Relaxed structures: Cu(001) on HfO2(101) (tetragonal zirconia structure)

The metal film is strained to fit the substrate, and the learned potential PET-MAD placed it. DFT then relaxed the substrate's upper half and the film's two nearest planes, with the rest of the film rigid.

The substrate's slab alone (18 Hf and 36 O atoms), relaxed in r2SCAN+rVV10:
54
Lattice="-6.2853 3.5686 0 -6.2853 -7.1372 0 0 0 25.8071" pbc="T T F"
O -7.322 -5.54 5.5
O -7.322 -1.971 5.5
O -7.322 1.598 5.5
O -10.786 -3.613 5.749
O -4.501 -3.613 5.749
O -4.501 -0.045 5.749
Hf -5.469 -5.418 6.359
Hf -8.534 -3.506 6.448
Hf -5.469 -1.849 6.359
Hf -8.534 0.063 6.448
Hf -2.248 0.063 6.448
Hf -5.469 1.719 6.359
O -9.366 -5.347 7.045
O -9.366 -1.779 7.045
O -3.081 -1.779 7.045
O -6.664 -3.693 7.266
O -6.664 -0.125 7.266
O -0.379 -0.125 7.266
O -5.237 -5.47 8.417
O -5.237 -1.901 8.417
O -5.237 1.667 8.417
O -8.788 -3.569 8.719
O -8.788 0 8.719
O -2.503 0 8.719
Hf -6.492 -3.569 9.303
Hf -9.635 -1.784 9.303
Hf -3.35 -1.784 9.303
Hf -6.492 0 9.303
Hf -0.207 0 9.303
Hf -3.349 1.784 9.303
O -7.376 -5.357 9.901
O -7.376 -1.789 9.901
O -7.376 1.78 9.901
O -10.897 -3.685 10.186
O -4.611 -3.685 10.186
O -4.611 -0.117 10.186
O -9.482 -1.906 11.343
O -3.196 -1.906 11.343
O -3.196 1.662 11.343
O -6.76 -3.57 11.559
O -6.76 -0.001 11.559
O -0.474 -0.001 11.559
Hf -7.607 -5.303 12.152
Hf -10.673 -3.631 12.246
Hf -4.387 -3.631 12.246
Hf -7.607 -1.734 12.152
Hf -4.387 -0.062 12.246
Hf -7.607 1.835 12.152
O -5.352 -5.398 12.861
O -5.352 -1.83 12.861
O -5.352 1.739 12.861
O -8.81 -3.742 13.096
O -8.81 -0.173 13.096
O -2.524 -0.173 13.096

The strained film alone (40 Cu atoms), relaxed in r2SCAN+rVV10:
40
Lattice="-6.2853 3.5686 0 -6.2853 -7.1372 0 0 0 25.8071" pbc="T T F"
Cu -7.891 -5.966 15.554
Cu -5.377 -5.253 15.554
Cu -11.034 -4.182 15.554
Cu -8.52 -3.468 15.554
Cu -6.006 -2.755 15.554
Cu -3.492 -2.041 15.554
Cu -9.148 -0.97 15.554
Cu -6.634 -0.257 15.554
Cu -4.12 0.457 15.554
Cu -7.263 2.241 15.554
Cu -6.32 -6.858 17.208
Cu -9.462 -5.074 17.208
Cu -6.948 -4.36 17.208
Cu -4.434 -3.647 17.208
Cu -10.091 -2.576 17.208
Cu -7.577 -1.862 17.208
Cu -5.063 -1.149 17.208
Cu -2.549 -0.435 17.208
Cu -8.205 0.636 17.208
Cu -5.691 1.349 17.208
Cu -7.89 -5.965 18.932
Cu -5.376 -5.252 18.932
Cu -11.033 -4.181 18.932
Cu -8.519 -3.467 18.932
Cu -6.005 -2.754 18.932
Cu -3.49 -2.04 18.932
Cu -9.147 -0.97 18.932
Cu -6.633 -0.256 18.932
Cu -4.119 0.458 18.932
Cu -7.261 2.242 18.932
Cu -6.319 -6.858 20.712
Cu -9.461 -5.073 20.712
Cu -6.947 -4.36 20.712
Cu -4.433 -3.646 20.712
Cu -10.09 -2.575 20.712
Cu -7.576 -1.862 20.712
Cu -5.062 -1.148 20.712
Cu -2.548 -0.434 20.712
Cu -8.204 0.636 20.712
Cu -5.69 1.35 20.712
